Relaxed surfaces of NdMn2SiSn (I4mm)

Miller indices refer to the conventional cell with roughly a = 4.2 Å, c = 11.5 Å. A slab's termination, or an adsorbate's site, needn't be the most stable one. Unless it was free, the lattice is the bulk crystal's, which may come from another functional.

A (001) slab (8 Mn, 4 Nd, 4 Si and 4 Sn atoms), relaxed in r2SCAN with the first 10 atoms held:
20
Lattice="4.2483 0 0 0 4.2483 0 0 0 36.7722" pbc="T T F"
Nd 0 0 13.418
Si 2.124 2.124 14.71
Mn 2.124 0 16.007
Mn 0 2.124 16.007
Sn 0 0 17.686
Nd 2.124 2.124 19.086
Si 0 0 20.38
Mn 2.124 0 21.723
Mn 0 2.124 21.723
Sn 2.124 2.124 23.364
Nd 2.124 2.124 8.015
Si 0 0 8.851
Mn 2.124 0 10.345
Mn 0 2.124 10.345
Sn 2.124 2.124 12.006
Nd 0 0 24.757
Si 2.124 2.124 26.021
Mn 2.124 0 27.325
Mn 0 2.124 27.326
Sn 0 0 29.028

A (001) slab (8 Mn, 4 Nd, 4 Si and 4 Sn atoms), relaxed in r2SCAN with the first 10 atoms held:
20
Lattice="4.2483 0 0 0 4.2483 0 0 0 36.7921" pbc="T T F"
Nd 2.124 2.124 13.428
Si 0 0 14.721
Mn 2.124 0 16.064
Mn 0 2.124 16.064
Sn 2.124 2.124 17.706
Nd 0 0 19.086
Si 2.124 2.124 20.378
Mn 2.124 0 21.675
Mn 0 2.124 21.675
Sn 0 0 23.354
Nd 0 0 8.009
Si 2.124 2.124 8.863
Mn 2.124 0 10.326
Mn 0 2.124 10.326
Sn 0 0 12.003
Nd 2.124 2.124 24.818
Si 0 0 26.034
Mn 2.124 0 27.434
Mn 0 2.124 27.434
Sn 2.124 2.124 29.271

A (103) slab (32 Mn, 16 Nd, 16 Si and 16 Sn atoms), relaxed in r2SCAN with the first 40 atoms held:
80
Lattice="4.2483 0 0 0 34.1013 0 0 0 25.4364" pbc="T T F"
Mn 0 7.081 10.621
Mn 2.124 15.571 10.582
Mn 0 24.131 10.621
Mn 2.124 32.622 10.582
Si 0 4.601 11.028
Si 2.124 13.122 11.023
Si 0 21.651 11.028
Si 2.124 30.172 11.023
Nd 2.124 2.154 11.473
Nd 0 10.676 11.469
Nd 2.124 19.204 11.473
Nd 0 27.726 11.469
Sn 2.124 8.171 11.848
Sn 0 16.686 11.837
Sn 2.124 25.221 11.848
Sn 0 33.737 11.837
Mn 2.124 5.493 12.032
Mn 0 13.983 11.993
Mn 2.124 22.543 12.032
Mn 0 31.034 11.993
Mn 0 3.905 13.443
Mn 2.124 12.396 13.404
Mn 0 20.956 13.443
Mn 2.124 29.446 13.404
Si 2.124 9.946 13.846
Si 2.124 26.997 13.846
Si 0 1.425 13.85
Si 0 18.476 13.85
Nd 0 7.5 14.291
Nd 2.124 16.029 14.295
Nd 0 24.551 14.291
Nd 2.124 33.08 14.295
Sn 2.124 4.995 14.67
Sn 0 13.511 14.659
Sn 2.124 22.046 14.67
Sn 0 30.561 14.659
Mn 0 10.808 14.815
Mn 0 27.858 14.815
Mn 2.124 2.317 14.854
Mn 2.124 19.368 14.854
Mn 2.124 1.432 8.074
Mn 0 9.981 8.098
Mn 2.124 18.483 8.074
Mn 0 27.031 8.098
Si 0 7.537 8.205
Si 2.124 16.036 8.159
Si 0 24.588 8.205
Si 2.124 33.086 8.159
Nd 0 13.893 8.743
Nd 0 30.944 8.743
Sn 0 2.907 8.796
Nd 2.124 5.382 8.782
Sn 2.124 11.463 8.774
Sn 0 19.958 8.796
Nd 2.124 22.432 8.782
Sn 2.124 28.514 8.774
Mn 0 0.061 9.098
Mn 2.124 8.652 9.129
Mn 0 17.112 9.098
Mn 2.124 25.702 9.129
Mn 0 0.763 16.325
Mn 2.124 9.252 16.308
Mn 0 17.813 16.325
Mn 2.124 26.302 16.308
Si 0 15.25 16.744
Si 0 32.301 16.744
Si 2.124 6.702 16.765
Si 2.124 23.752 16.765
Nd 2.124 12.824 16.926
Nd 2.124 29.874 16.926
Nd 0 4.296 16.951
Nd 0 21.347 16.951
Mn 0 7.794 17.454
Mn 2.124 16.329 17.503
Mn 0 24.845 17.454
Mn 2.124 33.379 17.503
Sn 0 10.47 17.636
Sn 0 27.521 17.636
Sn 2.124 1.954 17.677
Sn 2.124 19.005 17.677

A (102) slab (32 Mn, 16 Nd, 16 Si and 16 Sn atoms), relaxed in r2SCAN with the first 30 atoms held:
80
Lattice="4.2483 0 0 0 28.3183 0 0 0 29.0823" pbc="T T F"
Si 0 8.089 12.052
Sn 2.124 11.751 12.143
Si 0 22.249 12.052
Sn 2.124 25.911 12.143
Mn 2.124 2.042 12.826
Mn 2.124 16.202 12.826
Mn 2.124 9.164 12.858
Mn 2.124 23.323 12.858
Nd 2.124 5.78 12.975
Nd 2.124 19.94 12.975
Si 2.124 13.889 13.747
Si 2.124 28.048 13.747
Sn 0 3.385 13.834
Sn 0 17.544 13.834
Mn 0 0.768 14.525
Mn 0 14.927 14.525
Mn 0 7.889 14.557
Mn 0 22.048 14.557
Nd 0 11.581 14.671
Nd 0 25.74 14.671
Si 0 5.54 15.45
Sn 2.124 9.202 15.542
Si 0 19.699 15.45
Sn 2.124 23.361 15.542
Mn 2.124 13.652 16.225
Mn 2.124 27.811 16.225
Mn 2.124 6.614 16.256
Mn 2.124 20.774 16.256
Nd 2.124 3.231 16.373
Nd 2.124 17.39 16.373
Mn 0 12.754 8.123
Mn 0 26.913 8.123
Nd 0 2.588 8.19
Nd 0 16.747 8.19
Sn 2.124 0.212 8.375
Sn 2.124 14.372 8.375
Si 0 10.395 8.752
Si 0 24.554 8.752
Mn 2.124 11.681 9.382
Mn 2.124 25.84 9.382
Nd 2.124 8.406 9.716
Nd 2.124 22.566 9.716
Mn 2.124 4.449 9.794
Mn 2.124 18.608 9.794
Sn 0 5.964 10.129
Sn 0 20.123 10.129
Si 2.124 2.097 10.38
Si 2.124 16.256 10.38
Mn 0 3.315 11.137
Mn 0 17.474 11.137
Mn 0 10.443 11.234
Mn 0 24.602 11.234
Nd 0 14.103 11.264
Nd 0 28.262 11.264
Si 2.124 11.366 17.122
Si 2.124 25.525 17.122
Sn 0 0.839 17.21
Sn 0 14.998 17.21
Mn 0 5.352 17.987
Mn 0 12.368 18
Mn 0 19.512 17.987
Mn 0 26.528 18
Nd 0 9.023 18.066
Nd 0 23.182 18.066
Si 0 2.951 18.896
Si 0 17.11 18.896
Sn 2.124 6.669 19.119
Sn 2.124 20.828 19.119
Mn 2.124 4.059 19.519
Mn 2.124 18.218 19.519
Nd 2.124 0.604 19.587
Mn 2.124 11.263 19.638
Nd 2.124 14.763 19.587
Mn 2.124 25.422 19.638
Si 2.124 8.911 20.441
Si 2.124 23.07 20.441
Sn 0 12.667 20.818
Sn 0 26.826 20.818
Mn 0 9.985 21.118
Mn 0 24.144 21.118

A (112) slab (40 Mn, 20 Nd, 20 Si and 20 Sn atoms), relaxed in r2SCAN with the first 28 atoms held:
100
Lattice="6.0081 0 0 0 25.6425 0 0 0 27.3975" pbc="T T F"
Si 3.004 1.11 11.673
Si 3.004 7.526 11.676
Si 3.004 13.931 11.673
Si 3.004 20.347 11.676
Sn 0 3.738 13.068
Sn 0 10.162 13.075
Sn 0 16.56 13.068
Sn 0 22.984 13.075
Mn 1.502 1.552 13.608
Mn 4.506 1.552 13.608
Mn 1.502 8.009 13.632
Mn 4.506 8.009 13.632
Mn 1.502 14.373 13.608
Mn 4.506 14.373 13.608
Mn 1.502 20.83 13.632
Mn 4.506 20.83 13.632
Nd 3.004 4.976 13.724
Nd 3.004 11.382 13.722
Nd 3.004 17.797 13.724
Nd 3.004 24.203 13.722
Si 0 6.118 14.33
Si 0 12.523 14.327
Si 0 18.939 14.33
Si 0 25.344 14.327
Sn 3.004 2.331 15.721
Sn 3.004 8.755 15.728
Sn 3.004 15.152 15.721
Sn 3.004 21.576 15.728
Sn 0 0.159 7.437
Sn 0 12.98 7.437
Sn 0 6.543 7.553
Sn 0 19.364 7.553
Mn 1.442 4.384 8.377
Mn 4.566 4.384 8.377
Mn 1.412 10.838 8.394
Mn 4.596 10.838 8.394
Mn 1.442 17.205 8.377
Mn 4.566 17.205 8.377
Mn 1.412 23.659 8.394
Mn 4.596 23.659 8.394
Nd 3.004 1.23 8.451
Nd 3.004 7.67 8.539
Nd 3.004 14.051 8.451
Nd 3.004 20.491 8.539
Si 0 2.368 8.923
Si 0 15.189 8.923
Si 0 8.796 8.975
Si 0 21.617 8.975
Sn 3.004 11.546 10.437
Sn 3.004 24.367 10.437
Sn 3.004 5.12 10.46
Sn 3.004 17.941 10.46
Mn 1.476 2.93 10.92
Mn 4.532 2.93 10.92
Mn 1.476 15.751 10.92
Mn 4.532 15.751 10.92
Mn 1.472 9.387 10.957
Mn 4.536 9.387 10.957
Mn 1.472 22.208 10.957
Mn 4.536 22.208 10.957
Nd 0 6.375 11.097
Nd 0 12.774 11.059
Nd 0 19.196 11.097
Nd 0 25.595 11.059
Mn 1.422 0.184 16.336
Mn 4.586 0.184 16.336
Nd 0 3.576 16.312
Nd 0 9.969 16.335
Mn 1.422 13.006 16.336
Mn 4.586 13.006 16.336
Nd 0 16.397 16.312
Nd 0 22.79 16.335
Mn 1.417 6.649 16.369
Mn 4.592 6.649 16.369
Mn 1.417 19.47 16.369
Mn 4.592 19.47 16.369
Si 3.004 4.766 16.909
Si 3.004 11.156 16.92
Si 3.004 17.587 16.909
Si 3.004 23.978 16.92
Sn 0 0.987 18.645
Sn 0 13.809 18.645
Sn 0 7.395 18.728
Sn 0 20.217 18.728
Nd 3.004 2.313 18.899
Mn 1.6 5.243 18.918
Mn 4.408 5.243 18.918
Mn 1.569 11.604 18.88
Mn 4.439 11.604 18.88
Nd 3.004 15.134 18.899
Mn 1.6 18.064 18.918
Mn 4.408 18.064 18.918
Mn 1.569 24.426 18.88
Mn 4.439 24.426 18.88
Nd 3.004 8.701 18.958
Nd 3.004 21.523 18.958
Si 0 3.471 19.45
Si 0 9.857 19.53
Si 0 16.292 19.45
Si 0 22.678 19.53
